Relaxed point defects in LuYO3 (P63/mmc)

Each is one defect in a periodic cell, named by the atoms that it adds and removes. Nearby atoms may have rearranged, and its site needn't be the most stable one. Unless it was free, the lattice is the bulk crystal's, which may come from another functional.

One interstitial Cu atom (CuLu14O42Y14, charge +3), loosely relaxed in r2SCAN:
71
Lattice="7.2953 6.3179 0 -1.8238 9.4769 0 0 0 12.6936" pbc="T T T"
Y -0.031 6.226 0.182
Y 3.584 6.326 0.224
Y 5.423 9.533 0.167
Y 3.609 12.566 0.223
O 5.55 5.297 0.916
O 1.815 5.116 1.005
O 3.533 8.503 1.007
O 1.659 11.479 0.97
O 0.196 2.227 1.065
O 0.151 8.535 1.051
O 5.446 11.576 1.067
Cu -0.629 10.182 1.153
O 3.724 6.307 2.841
O -1.547 9.648 2.815
O 0.02 6.289 2.911
O 5.462 9.53 2.94
O 3.626 12.704 2.884
Lu 5.59 5.333 3.102
Lu 1.88 5.286 3.201
Lu 3.689 8.418 3.206
Lu 1.833 11.595 3.172
Lu -0.009 2.252 3.309
Lu 0.113 8.352 3.301
Lu 5.451 11.63 3.272
O 1.873 9.474 3.521
O 1.85 3.202 3.555
O 5.511 5.291 5.259
O 1.935 11.639 5.333
O -0.079 2.061 5.385
O 1.826 5.444 5.356
O -0.083 8.359 5.379
O 3.777 8.356 5.365
O 5.488 11.566 5.443
Y 1.86 3.209 6.139
Y 1.883 9.478 6.139
Y 7.271 6.296 6.353
Y 3.639 6.342 6.501
Y 3.613 12.613 6.512
Y 0.031 6.325 6.573
Y 5.487 9.462 6.555
O 3.546 4.182 7.328
O 0.146 4.131 7.358
O 5.536 7.299 7.378
O 1.841 7.542 7.377
O 3.542 10.449 7.353
O 0.021 10.543 7.378
O 5.445 13.755 7.356
O 0.003 6.265 9.228
O 3.603 12.597 9.235
O 3.587 6.308 9.292
O 5.451 9.503 9.252
Lu -0.067 10.489 9.448
Lu 0.008 4.167 9.526
Lu 3.624 4.199 9.509
Lu 1.78 7.37 9.546
Lu 5.375 7.398 9.488
Lu 3.598 10.513 9.519
Lu 5.448 13.579 9.473
O 7.201 6.252 9.785
O 1.832 3.065 9.948
O 1.732 9.503 9.966
O -0.104 4.263 11.717
O 3.778 4.277 11.696
O 1.774 7.221 11.739
O 5.268 7.464 11.671
O 3.744 10.569 11.71
O 5.434 13.464 11.653
O -0.251 10.397 11.991
Y 6.893 6.074 12.084
Y 1.866 3.28 12.416
Y 1.925 9.413 12.433

One interstitial Cu atom (CuLu14O42Y14, charge -1), loosely relaxed in r2SCAN:
71
Lattice="7.2953 6.3179 0 -1.8238 9.4769 0 0 0 12.6936" pbc="T T T"
Y -0.055 6.305 0.247
Y 5.421 9.479 0.247
Y 3.624 6.288 0.258
O -0.032 2.013 0.868
O -0.063 8.453 0.883
O 1.967 11.679 0.884
O 1.786 5.111 1.044
O 5.589 5.193 0.951
O 5.332 11.64 1.024
O 3.501 8.485 1.054
Cu -0.086 10.504 1.446
O 3.664 6.301 2.826
O -0.034 6.382 2.844
O 5.544 9.475 2.838
Lu 5.438 5.165 3.148
Lu 1.689 11.492 3.101
Lu 0.123 2.055 3.171
Lu 1.796 5.37 3.247
Lu 0.004 8.563 3.169
Lu 5.492 11.575 3.216
Lu 3.764 8.387 3.254
O 3.638 12.551 3.491
O 1.823 3.328 3.645
O 7.168 6.241 3.616
O 1.97 9.366 3.653
O -0.102 2.156 5.336
O 5.241 5.276 5.332
O -0.031 8.299 5.347
O 1.775 11.541 5.311
O 1.82 5.495 5.421
O 3.849 8.326 5.429
O 5.593 11.502 5.4
Y 1.813 3.19 6.101
Y 7.222 6.293 6.085
Y 1.838 9.433 6.104
Y 3.591 12.595 6.094
Y 3.658 6.318 6.596
Y 0.002 6.359 6.565
Y 5.531 9.447 6.57
O 3.604 4.077 7.327
O -0.044 10.5 7.295
O 3.575 10.562 7.295
O 5.315 13.729 7.29
O 0.146 4.165 7.385
O 5.615 7.273 7.405
O 1.826 7.537 7.4
O -0.046 6.328 9.201
O 3.613 6.305 9.196
O 5.451 9.476 9.212
Lu -0.036 10.527 9.438
Lu 5.42 13.701 9.443
Lu -0.04 4.225 9.547
Lu 3.615 4.199 9.469
Lu 5.418 7.377 9.549
Lu 3.609 10.517 9.453
Lu 1.787 7.349 9.555
O 3.612 12.617 9.742
O 1.788 3.156 9.81
O 7.254 6.326 9.846
O 1.787 9.462 9.785
O 3.648 4.374 11.649
O 3.756 10.431 11.629
O 5.578 13.587 11.606
O -0.117 4.27 11.714
O 1.828 7.221 11.724
O 5.28 7.396 11.71
O 0.021 10.544 11.682
Y 1.82 3.25 12.43
Y 7.211 6.259 12.37
Y 1.883 9.422 12.448
Y 3.674 12.61 12.473

One interstitial Cu atom (CuLu14O42Y14, atomic moments summing to 0.7 μB), loosely relaxed in r2SCAN:
71
Lattice="7.2953 6.3179 0 -1.8238 9.4769 0 0 0 12.6936" pbc="T T T"
Y -0.018 6.304 0.21
Y 3.648 6.317 0.239
Y 5.469 9.499 0.205
Y 3.667 12.625 0.211
O 0.078 2.062 0.909
O 0 8.516 0.907
O 1.742 11.539 0.91
O 1.808 5.122 1.004
O 5.605 5.325 1.006
O 3.531 8.508 1.002
O 5.472 11.58 1.043
Cu -0.002 10.531 1.337
O 3.647 6.317 2.843
O -0.038 6.382 2.879
O 5.545 9.481 2.888
O 3.609 12.573 2.883
Lu 0.086 2.059 3.177
Lu 5.422 5.197 3.21
Lu 1.791 5.342 3.209
Lu 3.735 8.412 3.205
Lu -0.005 8.526 3.176
Lu 1.737 11.525 3.177
Lu 5.469 11.586 3.248
O 1.825 3.279 3.599
O 7.19 6.255 3.604
O 1.931 9.41 3.599
O -0.092 2.164 5.33
O -0.003 8.312 5.33
O 1.92 11.633 5.33
O 5.284 5.154 5.375
O 1.821 5.481 5.373
O 3.835 8.317 5.371
O 5.471 11.584 5.424
Y 1.822 3.212 6.093
Y 7.251 6.289 6.093
Y 1.873 9.45 6.09
Y 0.011 6.374 6.533
Y 5.514 9.441 6.525
Y 3.592 12.617 6.533
Y 3.648 6.318 6.554
O 0.122 4.179 7.339
O 3.559 10.439 7.341
O 0.002 10.53 7.259
O 5.439 13.813 7.34
O 3.5 4.143 7.372
O 5.604 7.282 7.369
O 1.84 7.532 7.37
O -0.01 6.329 9.235
O 3.648 6.319 9.234
O 5.486 9.479 9.241
O 3.643 12.62 9.231
Lu 0.002 10.532 9.415
Lu 0.004 4.223 9.501
Lu 3.661 4.221 9.521
Lu 1.823 7.36 9.52
Lu 5.462 7.377 9.518
Lu 3.655 10.521 9.503
Lu 5.459 13.688 9.504
O 1.832 3.164 9.833
O 7.291 6.32 9.833
O 1.825 9.469 9.833
O 0.001 10.531 11.641
O -0.102 4.285 11.674
O 3.776 4.301 11.697
O 1.839 7.215 11.695
O 5.331 7.434 11.695
O 3.759 10.585 11.676
O 5.459 13.563 11.677
Y 1.827 3.263 12.349
Y 7.205 6.268 12.35
Y 1.91 9.421 12.35

One interstitial Cu atom (CuLu14O42Y14, charge +2, atomic moments summing to 0.9 μB), loosely relaxed in r2SCAN:
71
Lattice="7.2953 6.3179 0 -1.8238 9.4769 0 0 0 12.6936" pbc="T T T"
Y -0.054 6.269 0.198
Y 3.628 6.301 0.228
Y 5.437 9.502 0.212
Y 3.67 12.647 0.197
O 0.208 1.967 1.013
O 1.792 5.117 0.974
O 5.58 5.33 0.979
O 3.495 8.495 0.967
O -0.114 8.605 1.034
O 1.605 11.571 1.039
O 5.446 11.577 1.051
Cu 0.1 10.463 1.171
O 3.633 6.317 2.828
O 5.465 9.458 2.841
O -0.015 6.307 2.874
O 3.643 12.625 2.888
Lu -0.026 2.098 3.237
Lu 1.814 5.256 3.183
Lu 5.457 5.256 3.187
Lu 3.625 8.42 3.173
Lu -0.025 8.379 3.275
Lu 1.834 11.609 3.28
Lu 5.463 11.567 3.26
O 1.806 3.158 3.524
O 7.276 6.304 3.529
O 1.794 9.483 3.468
O 5.321 5.175 5.344
O 1.797 5.411 5.341
O 3.755 8.356 5.331
O -0.128 2.164 5.361
O -0.011 8.293 5.382
O 1.915 11.631 5.386
O 5.458 11.571 5.426
Y 1.799 3.189 6.147
Y 7.249 6.294 6.147
Y 1.838 9.456 6.164
Y 3.63 6.308 6.496
Y 5.477 9.44 6.548
Y -0.006 6.337 6.554
Y 3.597 12.631 6.558
O -0.015 10.522 7.318
O 0.107 4.157 7.358
O 3.493 4.165 7.368
O 5.555 7.269 7.364
O 1.841 7.494 7.362
O 3.538 10.441 7.353
O 5.433 13.814 7.354
O -0.03 6.302 9.241
O 5.464 9.468 9.239
O 3.637 12.627 9.234
O 3.633 6.305 9.309
Lu -0.022 4.203 9.509
Lu 3.645 4.208 9.516
Lu 1.803 7.334 9.501
Lu 5.444 7.37 9.516
Lu -0.001 10.515 9.457
Lu 3.658 10.531 9.495
Lu 5.456 13.682 9.507
O 1.84 9.446 9.84
O 1.811 3.149 9.874
O 7.28 6.32 9.871
O -0.134 4.263 11.714
O 3.773 4.268 11.712
O 1.774 7.205 11.703
O 5.338 7.468 11.719
O 0.045 10.492 11.714
O 3.749 10.584 11.701
O 5.44 13.552 11.702
Y 1.975 9.351 12.236
Y 1.817 3.309 12.31
Y 7.138 6.252 12.313

Ca in place of one Y atom (CaLu14O42Y13, charge +1), loosely relaxed in r2SCAN:
70
Lattice="7.2953 6.3179 0 -1.8238 9.4769 0 0 0 12.6936" pbc="T T T"
Y 5.503 9.484 0.081
Y 1.978 3.397 0.245
Y 3.666 6.357 0.176
Ca 5.366 15.504 0.201
O 0.384 1.871 0.414
O 0.191 8.367 0.941
O 1.903 11.501 0.897
O 3.586 8.509 1.046
O 5.474 11.678 0.972
O 5.32 5 1.054
O 1.745 5.421 1.074
O 1.819 3.163 2.788
O 5.688 9.38 2.754
O 0.01 0.03 2.884
O 3.682 6.35 3.029
Lu 0.034 8.419 3.099
Lu 5.521 11.531 3.122
Lu 1.852 11.566 3.102
Lu 5.499 5.246 3.194
Lu 1.86 5.277 3.247
Lu 3.762 8.441 3.225
Lu 0.113 2.061 3.422
O 1.88 9.462 3.433
O 0.011 6.314 3.475
O 3.679 12.589 3.484
O -0.143 8.507 5.29
O 5.464 11.381 5.303
O 1.629 11.661 5.271
O 1.924 5.203 5.406
O 5.493 5.361 5.367
O 3.766 8.42 5.383
O 0.05 2.121 5.472
Y -0.022 6.295 6.14
Y 1.778 9.494 6.101
Y 3.613 12.616 6.09
Y 3.681 6.347 6.545
Y 1.865 3.19 6.624
Y 5.446 9.51 6.629
Y 5.457 15.745 6.557
O 1.729 7.49 7.279
O 3.482 10.566 7.329
O 5.435 13.539 7.278
O 3.799 4.163 7.353
O 0.007 4.354 7.379
O 5.497 7.379 7.408
O 0.084 10.45 7.453
O 1.816 3.191 9.243
O 3.599 6.364 9.207
O 7.232 6.265 9.321
O 5.433 9.508 9.262
Lu 3.633 4.26 9.517
Lu 1.785 7.456 9.469
Lu 3.554 10.523 9.495
Lu -0.13 10.576 9.541
Lu 5.435 13.63 9.461
Lu -0.018 4.237 9.564
Lu 5.427 7.385 9.609
O 0.02 6.346 9.707
O 3.592 12.602 9.809
O 1.664 9.578 10.019
O 1.971 7.302 11.638
O 5.483 13.651 11.624
O 0.017 4.203 11.735
O 3.558 4.306 11.681
O 3.83 10.414 11.665
O 5.322 7.402 11.755
O 1.185 1.464 11.858
Y 0.033 6.35 12.494
Y 3.678 12.6 12.459
Y 1.947 9.386 12.575

Ca in place of one Y atom (CaLu14O42Y13, charge +2, atomic moments summing to 0.9 μB), loosely relaxed in r2SCAN:
70
Lattice="7.2953 6.3179 0 -1.8238 9.4769 0 0 0 12.6936" pbc="T T T"
Y 5.489 9.488 0.094
Y 1.988 3.402 0.25
Y 3.658 6.363 0.179
Ca 5.365 15.491 0.22
O 0.408 1.856 0.395
O 0.189 8.359 0.934
O 1.907 11.507 0.888
O 3.585 8.507 1.043
O 5.477 11.687 0.973
O 5.31 4.998 1.067
O 1.741 5.424 1.068
O 5.687 9.388 2.741
O 1.809 3.161 2.777
O 0.002 0.032 2.868
O 3.687 6.35 3.034
Lu 0.03 8.419 3.093
Lu 5.525 11.538 3.118
Lu 1.846 11.566 3.094
Lu 5.499 5.239 3.204
Lu 1.864 5.275 3.244
Lu 3.761 8.445 3.222
Lu 0.106 2.062 3.427
O 1.878 9.462 3.422
O 0.015 6.314 3.484
O 3.682 12.585 3.483
O -0.147 8.513 5.287
O 5.466 11.378 5.296
O 1.637 11.662 5.267
O 1.923 5.201 5.406
O 5.5 5.363 5.366
O 3.767 8.414 5.384
O 0.045 2.125 5.48
Y -0.015 6.313 6.124
Y 1.776 9.494 6.095
Y 3.608 12.609 6.093
Y 3.666 6.35 6.544
Y 1.867 3.191 6.606
Y 5.441 9.506 6.628
Y 5.471 15.747 6.568
O 1.717 7.485 7.281
O 3.487 10.573 7.325
O 5.441 13.534 7.292
O 3.8 4.168 7.354
O -0.005 4.366 7.387
O 5.491 7.376 7.416
O 0.093 10.456 7.443
O 1.815 3.197 9.249
O 3.59 6.375 9.211
O 5.433 9.492 9.264
O 5.413 15.739 9.304
Lu 3.635 4.27 9.515
Lu 1.773 7.463 9.471
Lu 3.558 10.522 9.493
Lu -0.123 10.576 9.525
Lu 5.431 13.627 9.467
Lu -0.024 4.231 9.567
Lu 5.43 7.37 9.617
O 0.015 6.339 9.751
O 3.588 12.601 9.821
O 1.668 9.583 10.021
O 1.979 7.303 11.637
O 5.478 13.653 11.625
O 0.019 4.183 11.737
O 3.568 4.315 11.684
O 3.834 10.416 11.666
O 5.338 7.401 11.76
O 1.196 1.45 11.871
Y 3.668 12.593 12.448
Y 0.042 6.358 12.479
Y 1.938 9.387 12.578

One interstitial H atom (HLu14O42Y14, net moment 1 μB), relaxed in r2SCAN with the lattice free:
71
Lattice="-7.2937 -6.3289 0.0009 -9.1172 3.1645 0.0008 0.0013 0.0004 -12.6233" pbc="T T T"
Y -9.106 -3.13 -12.463
Y -10.922 -0.01 -12.451
Y -7.316 0.007 -12.444
Y -3.644 0.013 -12.432
O -7.233 -4.249 -11.687
O -12.826 -1.081 -11.687
O -7.289 2.2 -11.708
O -11.026 -4.118 -11.644
O -5.491 -1.167 -11.639
O -9.118 -1.053 -11.599
O -1.704 -1.01 -11.645
O -3.644 0.018 -9.837
O -9.002 -3.145 -9.683
O -10.989 -0.08 -9.702
O -7.346 0.105 -9.741
Lu -7.152 -4.27 -9.511
Lu -10.802 -4.228 -9.486
Lu -12.886 -1.124 -9.512
Lu -1.91 -1.143 -9.483
Lu -5.512 -0.909 -9.488
Lu -7.302 2.276 -9.528
Lu -9.113 -1.039 -9.412
O -12.61 -3.238 -9.131
O -5.457 -2.969 -9.13
O -0.155 -0.06 -9.134
O -7.301 2.021 -7.361
O -10.727 -4.337 -7.308
O -7.303 -4.179 -7.307
O -2.038 -1.16 -7.305
O -12.729 -1.022 -7.308
O -5.464 -0.808 -7.306
O -9.114 -1.039 -7.226
Y -12.608 -3.224 -6.703
Y -5.462 -2.96 -6.69
Y -0.144 -0.06 -6.697
Y -7.31 0.082 -6.159
Y -9.033 -3.192 -6.14
Y -11.007 -0.033 -6.134
Y -3.645 0.021 -6.078
O -11.019 -2.212 -5.358
O -7.15 -2.119 -5.354
O -8.976 -5.364 -5.316
O -14.584 -2.491 -5.289
O -3.806 -2.163 -5.32
O -9.148 1.215 -5.344
O -5.476 1.259 -5.312
H -14.552 -3.46 -5.209
O -9.089 -3.157 -3.451
O -10.957 -0.013 -3.469
O -3.649 0.014 -3.458
O -7.307 0.038 -3.437
Lu -10.934 -2.119 -3.176
Lu -7.285 -2.076 -3.171
Lu -3.647 -2.097 -3.151
Lu -9.141 1.067 -3.161
Lu -9.112 -5.264 -3.147
Lu -14.59 -2.089 -3.083
Lu -5.472 1.07 -3.138
O -5.47 -3.161 -2.95
O -7.294 -6.318 -2.842
O -12.767 -3.153 -2.846
O -9.236 -5.204 -0.993
O -14.587 -2.084 -1.004
O -7.372 -2.064 -1.018
O -10.849 -2.033 -1.023
O -3.551 -2.039 -0.998
O -5.461 0.935 -0.987
O -9.112 0.953 -1.011
Y -12.749 -3.154 -0.196
Y -5.473 -3.144 -0.16
Y -0.009 0 -0.195

One interstitial O atom (Lu14O43Y14), relaxed in r2SCAN with the lattice free:
71
Lattice="7.3228 6.3069 0.0066 1.8275 -9.4566 -0.0105 0.0005 -0.0142 -12.6401" pbc="T T T"
Y 1.848 -3.25 -12.482
Y 5.566 -3.139 -12.454
Y 3.611 0.005 -12.462
Y 5.524 3.144 -12.454
O 3.714 -4.36 -11.672
O 1.734 -1.091 -11.672
O 5.571 -0.965 -11.676
O 3.596 2.181 -11.656
O 7.468 -4.198 -11.641
O 7.312 1.934 -11.649
O 2.601 -7.645 -11.486
O 8.43 -1.329 -11.489
O 5.519 -3.14 -9.777
O 3.658 -0.012 -9.766
O 1.852 -3.187 -9.745
O 5.498 3.142 -9.707
Lu 3.695 -4.204 -9.488
Lu 7.337 -4.203 -9.469
Lu 1.836 -1.067 -9.494
Lu 5.512 -1.034 -9.493
Lu 3.66 2.099 -9.478
Lu 7.33 2.1 -9.468
Lu 1.844 -7.361 -9.43
O 3.689 -6.289 -9.108
O 0.014 -0.031 -9.122
O 7.322 0.019 -9.098
O 1.847 -7.362 -7.32
O 7.209 -4.27 -7.304
O 3.668 -4.085 -7.327
O 1.959 -1.1 -7.333
O 5.404 -1.135 -7.329
O 3.803 2.013 -7.314
O 7.347 2.25 -7.307
Y 3.691 -6.309 -6.555
Y 0.019 -0.017 -6.531
Y 7.328 -0.001 -6.546
Y 5.473 -3.152 -6.157
Y 1.863 -3.137 -6.202
Y 3.685 -0.033 -6.171
Y 5.516 3.149 -6.159
O 1.846 -5.328 -5.358
O 5.387 -5.336 -5.351
O 7.4 -2.06 -5.391
O 1.788 1.086 -5.389
O 3.649 -2.12 -5.273
O 5.625 0.971 -5.35
O 7.369 4.327 -5.324
O 5.512 -3.14 -3.455
O 5.522 3.163 -3.478
O 3.669 -0.004 -3.432
O 1.857 -3.176 -3.291
Lu 1.85 -5.276 -3.203
Lu 5.537 -5.235 -3.201
Lu 7.343 -2.094 -3.232
Lu 1.844 1.052 -3.229
Lu 5.48 1.063 -3.199
Lu 7.351 4.194 -3.155
Lu 3.684 -2.104 -3.094
O 3.712 -6.286 -2.895
O 0.016 -0.002 -2.931
O 7.309 0.023 -2.893
O 7.203 -2.175 -1.085
O 1.964 0.962 -1.082
O 1.847 -5.283 -0.989
O 5.676 -5.165 -1.036
O 5.341 1.139 -1.037
O 7.336 4.065 -0.992
O 3.691 -2.125 -0.927
Y 3.827 -6.258 -0.337
Y 7.184 0.042 -0.335
Y 0.02 -0.06 -0.206

One interstitial He atom (HeLu14O42Y14), relaxed in r2SCAN with the lattice free:
71
Lattice="9.1154 -3.1515 -0.0003 1.8146 -9.4793 -0.001 0 -0.0014 -12.592" pbc="T T T"
Y 1.831 -3.162 -12.391
Y 5.474 -3.187 -12.386
Y 0.005 -0.005 -12.414
O 5.486 -7.315 -11.693
O 7.287 -10.42 -11.648
O 9.015 -7.399 -11.627
O 1.782 -7.226 -11.649
O 3.639 -4.342 -11.576
O 7.308 -4.34 -11.585
O 1.945 -1.009 -11.596
He 3.686 -8.317 -10.607
O 5.461 -3.128 -9.751
O 10.908 -12.608 -9.735
O 1.811 -3.143 -9.718
Lu 7.274 -10.499 -9.487
Lu 1.811 -7.335 -9.483
Lu 5.476 -7.331 -9.519
Lu 9.104 -7.346 -9.47
Lu 3.641 -4.174 -9.409
Lu 7.282 -4.171 -9.417
Lu 1.803 -1.042 -9.421
O 5.451 -9.454 -9.225
O 9.101 -9.452 -9.207
O 3.645 -6.275 -9.175
O 7.293 -6.282 -9.191
O 7.28 -10.636 -7.322
O 1.834 -7.505 -7.326
O 5.485 -7.369 -7.346
O 9.229 -7.306 -7.303
O 7.266 -4.072 -7.258
O 1.708 -1.091 -7.267
O 3.643 -4.074 -7.247
Y 5.457 -9.476 -6.498
Y 9.127 -9.493 -6.508
Y 3.662 -6.325 -6.504
Y 7.298 -6.293 -6.494
Y 10.915 -12.607 -6.1
Y 1.8 -3.148 -6.097
Y 5.459 -3.104 -6.092
O 7.312 -8.428 -5.392
O 1.836 -5.387 -5.354
O 5.458 -5.352 -5.353
O 9.111 -11.432 -5.281
O 3.737 -8.37 -5.329
O 8.988 -5.299 -5.296
O 3.625 -1.946 -5.287
O 1.82 -3.175 -3.469
O 5.466 -3.161 -3.46
O 1.821 -9.48 -3.422
Lu 3.646 -8.427 -3.174
Lu 7.286 -8.431 -3.236
Lu 1.812 -5.284 -3.198
Lu 5.472 -5.271 -3.198
Lu 9.105 -11.596 -3.121
Lu 9.124 -5.261 -3.134
Lu 3.641 -2.124 -3.128
O 5.463 -9.49 -2.903
O 9.106 -9.487 -2.912
O 3.644 -6.318 -2.909
O 7.299 -6.319 -2.948
O 7.273 -8.405 -1.059
O 9.105 -11.692 -0.958
O 3.531 -8.459 -0.997
O 9.229 -5.196 -0.979
O 1.799 -5.111 -1.038
O 5.469 -5.126 -1.036
O 3.668 -2.22 -0.97
Y 5.467 -9.485 -0.216
Y 9.092 -9.442 -0.197
Y 3.622 -6.26 -0.235
Y 7.287 -6.301 -0.195

Zr in place of one Y atom (Lu14O42Y13Zr, charge +1), relaxed in r2SCAN:
70
Lattice="7.2953 6.3179 0 -1.8238 9.4769 0 0 0 12.6936" pbc="T T T"
Y 1.831 9.439 0.244
Zr -1.81 9.46 0.193
Y 5.496 9.471 0.239
O 1.793 5.29 0.912
O 1.831 11.671 0.939
O 5.456 11.728 0.935
O 0.101 1.975 1.02
O 5.546 5.311 0.971
O 3.676 8.282 1.011
O -0.152 8.39 1.032
O 1.83 9.47 2.825
O 5.486 9.513 2.806
O -0.002 0.014 3.032
Lu 1.824 5.281 3.092
Lu 1.812 11.586 3.128
Lu 5.478 11.622 3.125
Lu -0.021 2.113 3.243
Lu 5.474 5.28 3.182
Lu 3.667 8.452 3.206
O 1.808 3.166 3.305
Lu -0.001 8.461 3.259
O 3.651 6.339 3.377
O 0.009 6.353 3.379
O 3.635 12.647 3.377
O 1.84 5.244 5.295
O 5.493 11.441 5.305
O 1.809 11.469 5.31
O -0.105 2.083 5.406
O 5.566 5.306 5.358
O 0.014 8.525 5.424
O 3.63 8.545 5.378
Y 1.826 3.151 6.211
Y 0.025 6.287 6.183
Y 3.651 6.328 6.183
Y 3.665 12.598 6.153
Y 7.27 6.317 6.58
Y 1.817 9.516 6.567
Y 5.458 9.497 6.568
O 3.678 4.199 7.32
O 5.484 13.54 7.326
O 0.098 4.26 7.38
O 1.821 7.27 7.358
O 5.333 7.327 7.391
O -0.002 10.67 7.4
O 3.649 10.666 7.41
O 5.469 15.766 9.144
O 1.815 9.469 9.299
O 5.477 9.453 9.316
Lu 0.009 4.189 9.55
Lu 3.66 4.201 9.487
Lu 1.818 7.358 9.526
Lu 5.471 13.671 9.483
Lu 5.493 7.344 9.563
Lu -0.021 10.499 9.571
Lu 3.651 10.508 9.588
O 1.842 3.133 9.842
O 3.652 6.316 9.838
O -0.013 6.3 9.857
O 3.66 12.621 9.872
O -0.104 4.145 11.745
O 3.635 4.223 11.697
O 5.714 7.326 11.749
O 1.816 7.496 11.721
O 5.462 13.988 11.673
O -0.132 10.346 11.758
O 3.65 10.405 11.773
Y 1.814 3.14 12.529
Y 3.657 6.333 12.506
Y -0.025 6.355 12.5
Y 3.637 12.653 12.492

Zr in place of one Y atom (Lu14O42Y13Zr, charge -1), relaxed in r2SCAN:
70
Lattice="7.2953 6.3179 0 -1.8238 9.4769 0 0 0 12.6936" pbc="T T T"
Zr 7.285 6.325 0.034
Y -0.019 6.334 0.221
Y 1.765 9.49 0.215
Y 3.609 12.651 0.207
O 0.036 2.011 0.942
O 1.946 5.226 0.941
O 3.752 8.37 0.904
O 5.591 5.427 1.019
O 5.438 11.464 0.98
O 1.669 11.654 0.997
O -0.216 8.558 1.076
O 0.015 6.331 2.813
O 1.834 9.454 2.817
O 3.646 12.644 2.838
Lu 0.021 2.092 3.141
Lu 1.848 5.26 3.12
Lu 3.677 8.409 3.098
Lu 5.509 5.261 3.238
Lu 1.844 11.565 3.185
Lu 5.48 11.597 3.179
O 3.674 6.307 3.341
Lu 0.019 8.418 3.297
O -1.795 9.473 3.262
O 1.846 3.155 3.438
O 5.492 9.484 3.377
O -0.01 2.024 5.32
O 1.701 5.353 5.29
O 3.527 8.468 5.267
O 1.978 11.532 5.334
O 5.495 11.696 5.329
O 5.488 5.186 5.397
O 0.092 8.416 5.442
Y 1.827 3.16 6.127
Y 5.465 9.477 6.138
Y 3.622 6.321 6.21
Y 0.005 0.035 6.57
Y 0.015 6.305 6.596
Y 1.883 9.463 6.566
Y 3.661 12.65 6.608
O -0.009 4.093 7.336
O 3.49 4.238 7.32
O 5.358 7.467 7.283
O 0.083 10.705 7.287
O 1.934 7.296 7.427
O 3.802 10.426 7.357
O 5.503 13.696 7.352
O 0.136 0.131 9.073
O 3.624 12.489 9.21
O -0.108 6.323 9.301
O 1.798 9.492 9.251
Lu 5.464 7.186 9.445
Lu -0.031 4.219 9.524
Lu 3.799 4.341 9.499
Lu 3.667 10.434 9.548
Lu 0.053 10.663 9.469
Lu 5.291 13.807 9.537
Lu 1.679 7.407 9.618
O 1.841 3.263 9.918
O 3.488 6.469 10.033
O 5.493 9.433 9.954
O 3.804 4.167 11.72
O 0.003 4.37 11.742
O 5.724 7.258 11.675
O -0.123 10.363 11.669
O 3.495 10.577 11.745
O 1.638 7.48 11.826
O 5.479 13.831 11.768
Y 1.854 3.194 12.409
Y 3.669 6.341 12.431
Y 5.466 9.495 12.414

Zr in place of one Y atom (Lu14O42Y13Zr, atomic moments summing to 0.5 μB), loosely relaxed in r2SCAN:
70
Lattice="7.2953 6.3179 0 -1.8238 9.4769 0 0 0 12.6936" pbc="T T T"
Y 1.832 9.417 0.242
Zr -1.814 9.457 0.197
Y 5.505 9.477 0.236
O 1.777 5.3 0.905
O 1.821 11.656 0.933
O 5.448 11.736 0.928
O 0.121 1.979 1.035
O 5.532 5.33 0.98
O 3.682 8.277 1.015
O -0.164 8.367 1.047
O 1.829 9.464 2.821
O 5.492 9.52 2.802
O -0.003 0.018 3.052
Lu 1.825 5.286 3.072
Lu 1.81 11.584 3.121
Lu 5.475 11.632 3.115
Lu -0.017 2.118 3.249
Lu 5.47 5.284 3.177
Lu 3.673 8.457 3.21
O 1.812 3.171 3.304
Lu -0.004 8.46 3.265
O 3.649 6.345 3.386
O 0.009 6.352 3.402
O 3.629 12.651 3.367
O 1.85 5.239 5.283
O 5.486 11.441 5.293
O 1.806 11.461 5.301
O -0.097 2.081 5.409
O 5.566 5.31 5.354
O 0.013 8.528 5.424
O 3.639 8.545 5.377
Y 1.839 3.155 6.221
Y 0.029 6.282 6.174
Y 3.652 6.327 6.19
Y 3.657 12.601 6.156
Y 7.273 6.317 6.591
Y 1.827 9.501 6.606
Y 5.469 9.513 6.602
O 3.692 4.186 7.317
O 0.1 4.258 7.345
O 1.824 7.266 7.319
O 5.473 13.535 7.317
O 5.341 7.338 7.395
O 0.007 10.663 7.406
O 3.649 10.678 7.398
O 5.475 15.762 9.127
O 1.867 9.383 9.242
O 5.533 9.539 9.267
Lu 0.15 4.269 9.534
Lu 3.519 4.278 9.5
Lu 1.826 7.194 9.509
Lu 5.359 13.673 9.48
Lu 5.567 7.434 9.572
Lu 0.028 10.39 9.582
Lu 3.656 10.499 9.58
O 1.842 2.98 9.936
O -0.144 6.378 9.92
O 3.784 6.41 9.934
O 3.562 12.613 9.89
O -0.11 4.146 11.734
O 3.62 4.235 11.716
O 1.805 7.497 11.707
O 5.399 14.008 11.681
O 5.76 7.376 11.769
O -0.119 10.283 11.779
O 3.647 10.391 11.773
Y -0.041 6.363 12.443
Y 1.804 3.13 12.483
Y 3.661 6.353 12.453
Y 3.612 12.649 12.465
